Relaxed surfaces of Zr5Tl2C3 (R-3m)

Miller indices refer to the conventional cell with roughly a = 3.4 Å, c = 53.1 Å. A slab's termination, or an adsorbate's site, needn't be the most stable one. Unless it was free, the lattice is the bulk crystal's, which may come from another functional.

A (0001) slab (3 C, 2 Tl and 5 Zr atoms), relaxed in r2SCAN with the first 4 atoms held:
10
Lattice="3.3773 0 0 -1.6886 2.9248 0 0 0 30.154" pbc="T T F"
Tl 0 0 12.478
Zr 1.689 0.975 15.009
C 0 1.95 16.15
Zr 0 0 17.566
Zr 0 0 7.496
C 0 1.95 8.733
Zr 1.689 0.975 9.962
C 1.689 0.975 18.973
Zr 0 1.95 20.124
Tl 0 0 22.698

A (01-12) slab (12 C, 8 Tl and 20 Zr atoms), relaxed in r2SCAN:
40
Lattice="3.3773 0 0 0 17.7765 0 0 0 28.4195" pbc="T T F"
Tl 0 5.037 7.576
Zr 1.689 2.445 8.341
Zr 1.689 7.389 8.86
C 0 1.28 9.116
C 0 8.474 9.833
Zr 1.689 17.572 10.052
Tl 1.689 4.732 10.406
C 0 16.055 10.676
Zr 1.689 9.596 10.98
Zr 0 2.213 11.219
Zr 1.689 14.788 11.442
Zr 0 7.043 11.706
Tl 0 12.096 11.944
C 1.689 0.915 12.015
C 1.689 8.196 12.759
Zr 0 17.182 12.813
Tl 0 4.413 13.536
C 1.689 15.632 13.521
Zr 0 9.347 13.82
Zr 1.689 1.814 14.105
Zr 0 14.358 14.315
Zr 1.689 6.825 14.599
C 0 0.541 14.898
Tl 1.689 11.759 14.884
Zr 1.689 16.767 15.606
C 0 7.976 15.661
C 0 15.258 16.405
Tl 1.689 4.076 16.476
Zr 1.689 9.129 16.713
Zr 0 1.385 16.978
Zr 1.689 13.959 17.201
Zr 0 6.576 17.439
C 1.689 0.118 17.744
Tl 0 11.44 18.013
Zr 0 16.377 18.367
C 1.689 7.698 18.587
C 1.689 14.893 19.303
Zr 0 8.783 19.559
Zr 0 13.728 20.079
Tl 1.689 11.136 20.844

A (01-18) slab (12 C, 8 Tl and 20 Zr atoms), relaxed in r2SCAN:
40
Lattice="3.3773 0 0 0 19.314 0 0 0 25.8055" pbc="T T F"
Zr 0 0.389 7.66
Tl 0 16.736 8.084
Zr 1.689 14.124 8.322
C 0 12.761 8.659
C 1.689 1.223 8.756
Zr 1.689 11.086 9.105
C 0 9.435 9.26
Tl 0 5.187 9.424
Zr 1.689 8.011 9.609
Zr 0 2.035 10.156
Zr 1.689 18.67 10.193
Zr 0 13.036 10.952
Tl 1.689 15.726 10.956
C 1.689 11.557 11.315
C 0 0.172 11.543
Zr 0 9.881 11.627
C 1.689 8.194 11.848
Tl 1.689 4.011 12.034
Zr 0 6.742 12.25
Zr 1.689 0.946 12.88
Zr 0 17.604 12.925
Zr 1.689 11.807 13.555
Tl 0 14.538 13.772
C 0 10.355 13.957
Zr 1.689 8.668 14.179
C 1.689 18.377 14.263
C 0 6.992 14.491
Tl 0 2.824 14.849
Zr 1.689 5.514 14.854
Zr 1.689 16.514 15.65
Zr 0 19.193 15.612
Zr 0 10.539 16.197
Tl 1.689 13.363 16.382
C 1.689 9.114 16.546
Zr 0 7.463 16.7
C 0 17.326 17.05
C 1.689 5.789 17.146
Zr 0 4.425 17.483
Tl 1.689 1.813 17.722
Zr 1.689 18.161 18.146

A (10-14) slab (12 C, 8 Tl and 20 Zr atoms), relaxed in r2SCAN:
40
Lattice="3.3773 0 0 0 18.0944 0 0 0 28.4784" pbc="T T F"
Zr 0 0.988 7.751
C 1.689 0.043 8.684
Tl 0 3.864 8.689
Zr 1.689 6.352 9.441
C 0 7.711 9.985
Zr 0 17.07 10.087
Zr 1.689 1.622 10.427
Zr 1.689 9.134 10.692
Tl 0 11.864 10.994
C 1.689 15.854 11.146
C 0 0.648 11.622
Tl 1.689 4.345 11.748
Zr 0 6.969 12.211
Zr 0 14.823 12.202
C 1.689 8.393 12.833
Zr 1.689 17.549 12.836
Zr 0 2.144 13.342
Zr 0 9.81 13.492
Tl 1.689 12.508 13.772
C 0 16.277 13.995
C 1.689 1.187 14.483
Tl 0 4.956 14.706
Zr 1.689 7.654 14.987
Zr 1.689 15.32 15.136
C 0 9.071 15.645
Zr 0 18.01 15.642
Zr 1.689 2.641 16.276
Zr 1.689 10.495 16.268
Tl 0 13.119 16.73
C 1.689 16.816 16.856
C 0 1.61 17.332
Tl 1.689 5.6 17.485
Zr 0 8.33 17.787
Zr 0 15.842 18.052
Zr 1.689 0.394 18.391
C 1.689 9.753 18.493
Zr 0 11.112 19.037
Tl 1.689 13.601 19.789
C 0 17.421 19.794
Zr 1.689 16.476 20.727

A (0001) slab (3 C, 2 Tl and 5 Zr atoms), relaxed in r2SCAN with the first 3 atoms held:
10
Lattice="3.3773 0 0 -1.6886 2.9248 0 0 0 30.1381" pbc="T T F"
Zr 0 0 12.478
Tl 0 1.95 14.993
Zr 0 0 17.524
Tl 0 0 7.446
Zr 0 1.95 10.009
C 1.689 0.975 11.259
C 1.689 0.975 18.662
Zr 0 1.95 20.072
C 0 0 21.511
Zr 1.689 0.975 22.616

A (01-15) slab (12 C, 8 Tl and 20 Zr atoms), relaxed in r2SCAN with the first 19 atoms held:
40
Lattice="3.3773 0 0 1.6886 18.3293 0 0 0 27.6018" pbc="T T F"
Zr 3.377 11.457 11.377
Tl 1.689 1.015 11.53
C 3.377 4.886 11.587
Tl 1.689 8.758 11.643
Zr 1.689 16.646 11.797
C 3.377 15.287 12.433
Zr 1.689 5.814 12.854
Zr 1.689 13.662 12.997
Zr 3.377 3.181 13.139
C 3.377 12.038 13.56
Zr 1.689 10.679 14.196
Tl 3.377 0.238 14.35
C 1.689 4.109 14.406
Tl 3.377 7.98 14.463
Zr 3.377 15.868 14.616
C 1.689 14.509 15.253
Zr 3.377 5.037 15.674
Zr 3.377 12.884 15.816
Zr 1.689 2.403 15.958
Zr 3.377 4.633 7.773
Tl 3.377 1.654 8.558
C 1.689 5.664 8.732
Zr 3.377 17.349 9.094
C 1.689 16.031 9.58
Zr 3.377 6.555 10.07
Zr 1.689 3.908 10.341
Zr 3.377 14.421 10.323
C 1.689 12.816 10.761
C 1.689 11.269 16.381
Zr 3.377 9.855 16.975
Tl 3.377 17.804 17.158
C 3.377 3.389 17.267
Tl 1.689 7.174 17.345
Zr 1.689 15.035 17.46
C 3.377 13.685 18.057
Zr 1.689 4.268 18.409
Zr 1.689 12.076 18.486
C 3.377 10.465 19.197
Zr 1.689 9.161 19.731
Tl 3.377 6.44 20.064

A (0 2 -2 13) slab (24 C, 16 Tl and 40 Zr atoms), relaxed in r2SCAN with the first 36 atoms held:
80
Lattice="3.3773 0 0 1.6886 37.5424 0 0 0 27.6929" pbc="T T F"
Tl 3.377 22.079 11.63
Zr 1.689 19.368 11.693
C 3.377 33.905 11.728
Zr 1.689 8.488 11.934
Zr 3.377 5.84 12.02
C 1.689 25.935 11.977
C 3.377 17.965 12.226
Tl 3.377 29.791 12.324
Zr 1.689 32.503 12.261
Zr 1.689 16.303 12.665
Tl 3.377 2.814 13.006
Zr 1.689 0.103 13.069
C 3.377 14.64 13.105
Zr 3.377 26.765 13.31
C 1.689 6.67 13.353
Zr 1.689 24.118 13.396
Zr 1.689 13.238 13.637
C 1.689 36.243 13.602
Tl 3.377 10.526 13.7
Zr 3.377 34.58 14.042
Zr 3.377 18.38 14.446
Tl 1.689 21.092 14.383
C 1.689 32.918 14.481
Zr 3.377 7.5 14.687
C 3.377 24.948 14.73
Zr 1.689 4.853 14.773
C 1.689 16.978 14.979
Zr 3.377 31.515 15.014
Tl 1.689 28.804 15.077
Zr 3.377 15.315 15.418
Tl 1.689 1.827 15.759
Zr 1.689 36.658 15.822
C 1.689 13.653 15.858
C 3.377 5.683 16.106
Zr 3.377 23.13 16.15
Zr 1.689 25.778 16.063
Tl 3.377 4.766 7.537
Zr 1.689 2.027 7.671
C 3.377 0.689 8.111
Zr 1.689 25.887 8.113
Tl 1.689 22.915 8.707
Zr 3.377 36.573 8.704
Zr 3.377 20.278 9.046
C 1.689 34.941 9.014
C 3.377 26.803 9.146
Zr 1.689 6.81 9.35
C 1.689 18.926 9.438
Zr 3.377 33.55 9.501
Tl 1.689 30.737 9.58
Zr 3.377 17.283 10.049
Tl 1.689 3.833 10.194
Zr 3.377 1.132 10.37
C 1.689 15.651 10.371
Zr 1.689 27.7 10.501
C 3.377 7.601 10.554
Zr 3.377 25.022 10.68
Zr 3.377 14.267 10.868
C 3.377 37.22 10.858
Tl 1.689 11.495 10.965
Zr 1.689 35.571 11.334
Zr 3.377 12.209 16.339
C 3.377 35.255 16.336
Tl 1.689 9.487 16.542
Zr 1.689 33.621 16.65
Tl 3.377 20.129 17.134
Zr 1.689 17.334 17.22
C 3.377 31.955 17.27
Zr 1.689 6.543 17.434
Zr 3.377 3.891 17.487
C 1.689 23.985 17.547
C 3.377 15.944 17.711
Zr 1.689 30.602 17.656
Zr 1.689 14.302 18.02
Tl 3.377 27.922 18.008
C 3.377 12.652 18.609
Zr 3.377 24.892 18.585
C 1.689 4.664 18.896
Zr 1.689 11.305 19.021
Tl 3.377 8.641 19.418
Zr 3.377 5.608 19.938

A (0 1 -1 11) slab (30 C, 20 Tl and 50 Zr atoms), relaxed in r2SCAN:
100
Lattice="6.7545 0 0 1.6886 20.669 0 0 0 27.5015" pbc="T T F"
C 5.066 1.757 7.751
Tl 3.338 5.689 8.541
Tl 6.789 5.688 8.541
Zr 1.689 14.699 8.572
Zr 5.067 14.698 8.573
Zr 3.375 20.542 8.605
Zr 6.753 20.504 8.599
C 3.376 13.302 8.719
C 6.756 13.304 8.72
Tl 3.381 17.383 8.745
Zr 3.422 2.502 8.824
Zr 6.709 2.502 8.824
Tl 6.755 17.345 8.769
C 3.38 9.917 8.922
C 6.751 9.917 8.922
Zr 1.689 11.572 8.97
Zr 5.065 11.571 8.969
Zr 1.689 8.461 9.105
Zr 5.066 8.455 9.099
C 3.375 0.479 9.945
C 6.755 0.479 9.948
Tl 1.688 4.191 11.016
Tl 5.064 4.182 10.983
Zr 3.378 13.282 11.031
Zr 6.754 13.281 11.032
Zr 1.695 19.066 11.015
Zr 5.058 19.064 11.014
C 1.689 11.768 11.221
C 5.066 11.769 11.219
C 5.066 8.35 11.349
Zr 3.377 10.077 11.323
Zr 6.755 10.076 11.323
Zr 1.689 1.028 11.427
C 1.689 8.359 11.355
Tl 1.688 15.977 11.372
Tl 5.068 15.974 11.374
Zr 5.064 0.995 11.463
Zr 3.374 6.881 11.559
Zr 6.758 6.881 11.558
C 3.378 19.627 12.489
C 6.754 19.614 12.493
Zr 1.689 11.742 13.486
Zr 5.066 11.738 13.482
Zr 3.378 17.556 13.546
Zr 6.754 17.556 13.546
Tl 3.382 2.642 13.557
Tl 6.748 2.645 13.555
Zr 5.066 8.528 13.749
C 3.378 10.245 13.707
C 6.754 10.244 13.706
C 3.376 6.813 13.795
C 6.755 6.813 13.795
Zr 1.689 8.53 13.752
Tl 3.372 14.415 13.945
Tl 6.761 14.413 13.946
Zr 1.689 5.32 14.019
Zr 5.066 5.315 14.016
Zr 1.689 20.171 13.955
Zr 5.065 20.17 13.955
C 1.689 18.113 15.009
C 5.065 18.099 15.013
Zr 3.38 10.176 15.943
Zr 6.751 10.177 15.943
Zr 1.69 16.063 16.038
Tl 1.686 1.083 16.127
Tl 5.066 1.081 16.129
C 5.066 8.699 16.147
Zr 5.066 16.029 16.075
Zr 3.378 6.98 16.179
Zr 6.754 6.981 16.179
C 1.689 8.708 16.152
C 1.689 5.289 16.282
C 5.066 5.289 16.28
Zr 3.377 3.775 16.471
Zr 6.755 3.777 16.469
Tl 1.691 12.876 16.519
Tl 5.066 12.866 16.486
Zr 3.385 18.662 16.488
Zr 6.748 18.661 16.487
C 3.379 16.578 17.556
C 6.754 16.578 17.554
Zr 1.689 8.603 18.402
Zr 5.066 8.596 18.397
Zr 1.689 5.487 18.532
Zr 5.065 5.485 18.532
C 3.374 7.141 18.579
C 6.758 7.141 18.58
Zr 3.332 14.555 18.678
Zr 6.8 14.556 18.678
Tl 1.689 20.381 18.733
C 3.378 3.756 18.782
C 6.753 3.753 18.782
Tl 5.062 20.343 18.756
Zr 1.688 2.359 18.928
Zr 5.066 2.358 18.929
Zr 1.69 17.222 18.903
Zr 5.068 17.184 18.897
Tl 3.416 11.369 18.96
Tl 6.72 11.369 18.96
C 1.689 15.3 19.751

A (0 1 -1 11) slab (15 C, 10 Tl and 25 Zr atoms), relaxed in r2SCAN with the first 19 atoms held:
50
Lattice="3.3773 0 0 1.6886 20.669 0 0 0 28.0639" pbc="T T F"
Zr 1.689 8.691 12.501
Zr 3.377 14.522 12.619
C 3.377 7.21 12.742
Tl 1.689 20.296 12.701
Zr 1.689 5.494 12.841
C 3.377 3.777 12.939
Tl 3.377 11.361 12.98
Zr 1.689 17.134 13.063
Zr 1.689 2.296 13.181
C 1.689 15.069 14.091
Zr 3.377 7.174 15.001
Zr 1.689 13.005 15.119
C 1.689 5.693 15.243
Tl 3.377 18.778 15.201
Zr 3.377 3.976 15.341
C 1.689 2.259 15.44
Tl 1.689 9.843 15.481
Zr 3.377 15.616 15.563
Zr 3.377 0.779 15.681
Zr 1.689 11.619 7.618
C 3.377 10.208 7.745
Tl 3.377 14.288 7.76
Zr 3.377 17.333 7.803
C 3.377 6.789 7.998
Zr 1.689 8.498 8.012
Zr 1.689 5.369 8.231
C 1.689 18.022 8.993
Tl 1.689 1.087 10.133
Zr 3.377 10.214 10.065
Zr 1.689 15.965 10.126
C 1.689 8.7 10.247
C 1.689 5.295 10.448
Zr 3.377 7.015 10.387
Tl 1.689 12.904 10.437
Zr 3.377 18.614 10.501
Zr 3.377 3.817 10.688
C 3.377 16.583 11.604
C 3.377 13.554 16.566
Zr 1.689 5.623 17.5
Zr 1.689 2.504 17.703
C 3.377 4.164 17.72
Zr 3.377 11.549 17.687
Tl 1.689 17.365 17.795
C 3.377 0.759 17.982
Tl 3.377 8.389 17.979
Zr 1.689 14.218 18.017
Zr 3.377 20.029 18.121
C 1.689 12.182 19.174
Zr 3.377 12.93 20.361
Tl 3.377 15.98 20.424

A (0 1 -1 17) slab (30 C, 20 Tl and 50 Zr atoms), relaxed in r2SCAN:
100
Lattice="6.7545 0 0 1.6886 24.2258 0 0 0 25.666" pbc="T T F"
Tl 3.382 14.06 7.52
Tl 6.75 13.836 7.599
C 6.754 18.983 7.671
Zr 6.754 16.948 8.145
Zr 3.377 17.014 8.153
Zr 3.378 3.139 8.325
Zr 6.753 3.139 8.324
C 1.688 4.565 8.431
C 5.065 4.566 8.429
Zr 3.376 6.215 8.826
Zr 6.754 6.216 8.827
C 1.687 7.936 8.933
C 5.066 7.937 8.925
Zr 1.635 19.53 8.877
Zr 5.119 19.53 8.879
Zr 3.376 9.336 9.061
Zr 6.754 9.342 9.059
Tl 1.717 22.727 9.184
Tl 5.039 22.73 9.189
C 1.683 17.338 9.604
C 5.071 17.34 9.603
Tl 1.701 11.926 9.778
Tl 5.054 11.923 9.776
Zr 1.702 15.071 10.235
Zr 5.052 15.072 10.234
Zr 1.688 1.076 10.335
Zr 5.066 1.069 10.328
C 3.379 2.568 10.463
C 6.753 2.568 10.463
Zr 5.065 4.248 10.817
Zr 1.688 4.25 10.82
C 3.376 5.923 11.062
C 6.755 5.923 11.062
Zr 1.688 7.442 11.198
Zr 5.065 7.442 11.189
Zr 6.753 17.538 11.184
Zr 3.378 17.584 11.151
Tl 6.756 20.727 11.321
Tl 3.378 20.723 11.36
C 3.378 15.348 11.781
C 6.753 15.332 11.783
Tl 3.374 9.973 12.09
Tl 6.753 9.972 12.089
Zr 3.378 13.094 12.337
Zr 6.754 13.092 12.334
Zr 1.693 23.23 12.405
Zr 5.063 23.231 12.404
C 1.689 0.534 12.488
C 5.066 0.527 12.483
Zr 3.377 2.215 12.833
Zr 6.755 2.215 12.833
C 1.688 3.904 13.183
C 5.066 3.897 13.178
Zr 3.381 5.426 13.262
Zr 6.751 5.426 13.261
Zr 1.689 15.565 13.332
Zr 5.065 15.562 13.329
Tl 1.69 18.684 13.577
Tl 5.07 18.683 13.576
C 1.69 13.324 13.883
C 5.065 13.308 13.885
Tl 1.687 7.929 14.345
Tl 5.066 7.933 14.306
Zr 1.69 11.118 14.482
Zr 5.065 11.072 14.515
Zr 3.378 21.215 14.477
Zr 6.755 21.214 14.468
C 1.688 22.734 14.604
C 5.067 22.733 14.604
Zr 1.689 0.183 14.849
Zr 5.066 0.18 14.846
C 3.376 1.862 15.203
C 6.756 1.862 15.203
Zr 1.689 3.362 15.338
Zr 5.066 3.355 15.331
Zr 3.391 13.584 15.432
Zr 6.741 13.585 15.431
Tl 3.389 16.733 15.89
Tl 6.743 16.73 15.888
C 3.373 11.317 16.063
C 6.76 11.318 16.062
Tl 3.404 5.926 16.477
Tl 6.726 5.929 16.482
Zr 1.689 19.314 16.608
Zr 5.067 19.32 16.605
C 3.377 20.719 16.741
C 6.756 20.72 16.733
Zr 3.325 9.127 16.787
Zr 6.808 9.127 16.789
Zr 1.689 22.441 16.839
Zr 5.067 22.442 16.84
C 3.378 24.09 17.237
C 6.755 24.091 17.235
Zr 3.376 1.292 17.341
Zr 6.756 1.291 17.342
Zr 5.066 11.643 17.513
Zr 1.69 11.708 17.521
C 1.689 9.674 17.995
Tl 5.061 14.596 18.146
Tl 1.693 14.821 18.067

A (0 1 -1 26) slab (21 C, 14 Tl and 35 Zr atoms), relaxed in r2SCAN with the first 40 atoms held:
70
Lattice="3.3773 0 0 0 30.8987 0 0 0 30.2063" pbc="T T F"
Zr 0 1.149 11.793
C 0 20.512 12.293
Zr 0 13.441 12.379
Tl 0 8.794 12.532
Tl 1.689 26.61 12.518
Zr 1.689 21.963 12.671
C 1.689 14.893 12.757
Zr 1.689 3.357 13.256
C 1.689 1.053 13.361
Zr 0 16.502 13.361
Zr 1.689 29.648 13.466
C 1.689 18.112 13.966
Zr 1.689 11.041 14.051
Tl 1.689 6.395 14.205
Tl 0 24.211 14.19
Zr 0 19.564 14.344
C 0 12.493 14.429
Zr 0 0.957 14.929
Zr 1.689 14.103 15.034
C 0 29.552 15.034
Zr 0 27.249 15.138
C 0 15.713 15.638
Zr 0 8.642 15.724
Tl 0 3.995 15.877
Tl 1.689 21.811 15.863
Zr 1.689 17.165 16.016
C 1.689 10.094 16.102
Zr 1.689 29.457 16.601
Zr 0 11.704 16.706
C 1.689 27.153 16.706
Zr 1.689 24.849 16.811
C 1.689 13.313 17.311
Zr 1.689 6.242 17.396
Tl 1.689 1.596 17.55
Tl 0 19.412 17.535
Zr 0 14.765 17.689
C 0 7.694 17.774
Zr 0 27.057 18.274
Zr 1.689 9.304 18.379
C 0 24.754 18.379
Tl 0 2.845 7.375
Zr 0 5.83 8.466
C 0 7.869 8.504
Tl 1.689 0.519 9.106
Zr 1.689 8.211 9.7
C 1.689 5.822 9.999
Zr 1.689 3.5 10.133
Tl 1.689 11.189 10.781
Zr 1.689 15.881 10.755
Tl 0 29.019 10.797
C 0 17.277 11.109
Zr 0 5.744 11.59
C 0 3.461 11.706
Zr 1.689 18.848 11.816
Zr 0 22.495 18.454
Zr 0 3.86 19.002
C 0 10.934 19.011
Zr 1.689 12.369 19.349
C 1.689 5.311 19.448
Tl 0 30.076 19.385
Zr 1.689 24.668 19.864
Zr 0 6.914 20
Zr 1.689 1.554 20.669
C 1.689 8.527 20.652
Zr 0 9.944 21.026
C 0 2.903 21.1
Tl 1.689 27.528 21.081
Zr 1.689 4.581 21.574
C 0 6.125 22.276
Zr 1.689 7.516 22.645

A (0 1 -1 14) slab (15 C, 10 Tl and 25 Zr atoms), relaxed in r2SCAN with the first 18 atoms held:
50
Lattice="3.3773 0 0 0 22.327 0 0 0 25.8772" pbc="T T F"
Zr 0 15.989 11.433
Tl 0 19.172 11.428
C 0 0.942 12.129
Zr 1.689 2.659 12.224
Zr 1.689 5.875 12.244
C 0 13.823 12.224
Zr 1.689 21.771 12.204
C 0 4.376 12.318
Tl 0 8.474 13.019
Zr 0 11.656 13.014
Zr 1.689 14.201 13.748
Tl 1.689 17.384 13.742
C 1.689 21.481 14.444
Zr 0 0.871 14.538
C 1.689 12.035 14.538
Zr 0 19.983 14.518
C 1.689 2.588 14.633
Zr 0 4.087 14.558
Zr 1.689 3.044 7.633
C 0 4.484 7.559
C 0 7.906 7.688
Zr 1.689 9.322 7.71
Zr 1.689 6.178 7.761
C 0 17.106 7.826
Tl 0 11.948 8.256
Zr 0 15.156 8.447
Zr 1.689 17.795 8.864
Tl 1.689 20.953 9.033
C 1.689 2.735 9.828
Zr 0 1.24 9.899
C 1.689 15.616 9.887
Zr 0 4.446 9.958
C 1.689 6.137 10.007
Zr 0 7.664 9.987
Tl 1.689 10.297 10.669
Zr 1.689 13.421 10.698
Zr 1.689 9.851 15.325
Tl 1.689 6.682 15.378
Zr 0 12.414 16.058
Tl 0 15.634 16.216
Zr 1.689 21.469 16.72
C 0 10.237 16.811
Zr 1.689 18.293 16.763
C 0 19.701 16.798
C 0 0.794 16.922
Zr 1.689 2.27 16.869
Zr 0 8.152 17.645
Tl 0 4.994 17.735
Zr 1.689 10.644 18.276
Tl 1.689 13.748 18.582

A (0 1 -1 23) slab (18 C, 12 Tl and 30 Zr atoms), relaxed in r2SCAN with the first 26 atoms held:
60
Lattice="3.3773 0 0 1.6886 28.5484 0 0 0 28.0971" pbc="T T F"
C 3.377 3.936 11.65
Zr 3.377 13.948 11.753
Zr 3.377 1.643 11.889
C 1.689 15.42 12.046
Tl 3.377 9.318 12.179
Zr 3.377 17.062 12.555
Tl 3.377 24.806 12.931
C 1.689 18.704 13.064
Zr 1.689 3.933 13.22
Zr 3.377 20.176 13.356
C 1.689 1.639 13.46
Zr 1.689 11.651 13.563
Zr 3.377 27.894 13.699
C 3.377 13.122 13.856
Tl 1.689 7.021 13.989
Zr 1.689 14.765 14.365
Tl 1.689 22.508 14.741
C 3.377 16.407 14.874
Zr 3.377 1.636 15.031
Zr 1.689 17.879 15.166
C 1.689 27.89 15.27
Zr 3.377 9.353 15.374
Zr 1.689 25.596 15.51
C 1.689 10.825 15.666
Tl 3.377 4.724 15.799
Zr 3.377 12.467 16.175
Tl 3.377 3.092 7.353
C 3.377 8.162 8.212
Zr 3.377 6.123 8.295
Tl 1.689 0.874 9.228
Zr 1.689 8.572 9.386
C 1.689 6.206 9.823
Zr 1.689 16.27 9.989
Zr 1.689 3.891 10.087
Tl 1.689 11.614 10.287
C 3.377 17.688 10.256
Zr 1.689 19.286 10.872
Tl 1.689 27.143 11.039
C 3.377 21.01 11.22
Zr 3.377 6.216 11.415
Zr 1.689 22.375 11.583
C 1.689 14.135 16.709
Tl 3.377 20.247 16.72
Zr 3.377 27.892 16.846
Zr 3.377 15.592 16.96
C 3.377 25.595 17.041
Zr 1.689 7.079 17.113
Zr 3.377 23.354 17.292
C 3.377 8.554 17.478
Tl 1.689 2.422 17.767
Zr 1.689 10.18 17.936
C 3.377 11.832 18.492
Zr 1.689 25.603 18.553
Zr 1.689 13.269 18.781
Zr 3.377 4.874 18.906
C 1.689 6.242 19.266
Zr 3.377 7.947 19.637
Tl 1.689 28.533 19.623
C 1.689 9.529 20.252
Zr 3.377 10.937 20.537

A (0 1 -1 20) slab (18 C, 12 Tl and 30 Zr atoms), relaxed in r2SCAN with the first 25 atoms held:
60
Lattice="3.3773 0 0 0 26.3134 0 0 0 27.5269" pbc="T T F"
C 1.689 7.301 11.618
Zr 0 24.403 11.617
Tl 0 16.726 11.856
Zr 0 8.975 12.013
C 0 22.132 12.013
Tl 0 1.224 12.171
C 1.689 10.648 12.408
Zr 0 19.86 12.41
Zr 0 12.137 12.599
Zr 1.689 3.646 13.392
C 0 5.134 13.582
Zr 1.689 22.236 13.581
Tl 1.689 14.559 13.82
Zr 1.689 6.808 13.977
C 1.689 19.964 13.977
Tl 1.689 25.37 14.135
C 0 8.481 14.372
Zr 1.689 17.693 14.374
Zr 1.689 9.969 14.563
Zr 0 1.479 15.356
C 1.689 2.967 15.546
Zr 0 20.069 15.544
Tl 0 12.391 15.784
Zr 0 4.64 15.941
C 0 17.797 15.941
Zr 0 10.197 7.551
C 1.689 11.619 7.744
Tl 0 21.178 7.721
Zr 0 13.243 8.249
C 1.689 14.969 8.502
Zr 0 24.179 8.578
Zr 0 16.359 8.768
Zr 1.689 7.975 9.478
Zr 1.689 0.202 9.661
C 0 9.437 9.654
Tl 1.689 18.886 9.737
Tl 1.689 3.364 10.037
Zr 1.689 11.131 10.098
C 1.689 24.306 10.089
C 0 12.784 10.443
Zr 1.689 22.024 10.441
Zr 1.689 14.281 10.707
Zr 0 5.804 11.44
Tl 0 23.248 16.231
C 1.689 6.306 16.34
Zr 0 15.534 16.331
Zr 0 7.8 16.517
Zr 1.689 25.752 17.295
Zr 1.689 17.935 17.497
C 0 0.821 17.574
Zr 1.689 2.55 17.779
Tl 1.689 10.222 17.823
C 1.689 15.653 17.92
Tl 1.689 20.98 18.147
C 0 4.188 18.281
Zr 1.689 5.619 18.45
Zr 1.689 13.319 18.514
Zr 0 15.836 19.44
C 0 13.808 19.658
Tl 0 18.919 20.19

A (0 1 -1 23) slab (18 C, 12 Tl and 30 Zr atoms), relaxed in r2SCAN with the first 24 atoms held:
60
Lattice="3.3773 0 0 1.6886 28.5484 0 0 0 25.7577" pbc="T T F"
Zr 3.377 14.103 10.881
Zr 3.377 1.798 11.017
C 3.377 11.809 11.12
Zr 3.377 21.821 11.224
Zr 3.377 9.515 11.36
C 1.689 23.292 11.516
Tl 3.377 17.191 11.65
Zr 3.377 24.935 12.026
Tl 1.689 4.13 12.401
C 1.689 26.577 12.535
Zr 1.689 11.806 12.691
Zr 3.377 28.049 12.827
C 1.689 9.512 12.931
Zr 1.689 19.523 13.034
Zr 1.689 7.218 13.17
C 3.377 20.995 13.327
Tl 1.689 14.894 13.46
Zr 1.689 22.637 13.836
Tl 3.377 1.833 14.212
C 3.377 24.28 14.345
Zr 3.377 9.508 14.501
Zr 1.689 25.751 14.637
C 3.377 7.215 14.741
Zr 3.377 17.226 14.844
C 3.377 16.025 7.685
Zr 3.377 26.415 7.666
Zr 3.377 14.009 7.781
Tl 3.377 21.908 7.814
C 1.689 27.831 7.934
Zr 1.689 0.882 8.53
Tl 1.689 8.813 8.555
C 3.377 2.598 8.858
Zr 1.689 16.459 8.859
Zr 1.689 3.961 9.239
C 1.689 14.079 9.287
Zr 1.689 24.111 9.423
Zr 1.689 11.764 9.583
C 3.377 25.58 9.722
Tl 1.689 19.485 9.769
Zr 1.689 27.217 10.259
Tl 3.377 6.396 10.452
C 1.689 0.298 10.712
Zr 3.377 4.895 14.936
C 1.689 18.724 15.154
Tl 3.377 12.609 15.429
Zr 3.377 20.354 15.603
C 1.689 21.988 16.135
Tl 3.377 28.121 16.187
Zr 1.689 7.167 16.304
Zr 3.377 23.455 16.438
C 1.689 4.897 16.462
Zr 1.689 15.06 16.622
Zr 1.689 2.684 16.765
C 3.377 16.427 17.001
Tl 1.689 10.153 17.284
Zr 1.689 18.144 17.335
C 3.377 19.742 17.928
Zr 3.377 4.914 17.985
Tl 1.689 25.595 18.085
Zr 1.689 21.163 18.194

A (0 1 -1 17) slab (15 C, 10 Tl and 25 Zr atoms), relaxed in r2SCAN with the first 20 atoms held:
50
Lattice="3.3773 0 0 1.6886 24.2258 0 0 0 25.385" pbc="T T F"
Zr 1.689 4.216 10.7
C 3.377 5.916 10.958
Zr 1.689 7.415 11.027
Zr 3.377 17.561 11.187
Tl 3.377 20.729 11.485
C 3.377 15.329 11.766
Tl 3.377 9.928 12.047
Zr 3.377 13.097 12.346
Zr 1.689 23.242 12.506
C 1.689 0.515 12.575
Zr 3.377 2.215 12.833
C 1.689 3.915 13.091
Zr 3.377 5.414 13.16
Zr 1.689 15.56 13.32
Tl 1.689 18.728 13.619
C 1.689 13.328 13.9
Tl 1.689 7.927 14.181
Zr 1.689 11.096 14.479
Zr 3.377 21.241 14.639
C 1.689 22.74 14.708
Tl 3.377 13.901 7.65
C 3.377 19.011 7.733
Zr 3.377 17.01 8.118
Zr 3.377 3.044 8.277
C 1.689 4.48 8.333
Zr 3.377 6.155 8.698
C 1.689 7.893 8.77
Zr 1.689 19.596 8.829
Zr 3.377 9.298 8.938
Tl 1.689 22.726 9.276
C 1.689 17.316 9.613
Tl 1.689 11.865 9.799
Zr 1.689 15.051 10.238
Zr 1.689 1.025 10.379
C 3.377 2.528 10.436
Zr 1.689 0.214 14.924
C 3.377 1.911 15.215
Zr 1.689 3.414 15.287
Zr 3.377 13.565 15.454
Tl 3.377 16.749 15.923
C 3.377 11.318 15.993
Tl 3.377 5.981 16.461
Zr 3.377 9.148 16.597
Zr 1.689 19.358 16.714
C 3.377 20.764 16.892
Zr 1.689 22.505 16.961
C 3.377 24.175 17.31
Zr 3.377 1.385 17.369
Zr 1.689 11.558 17.494
Tl 1.689 14.605 18.101
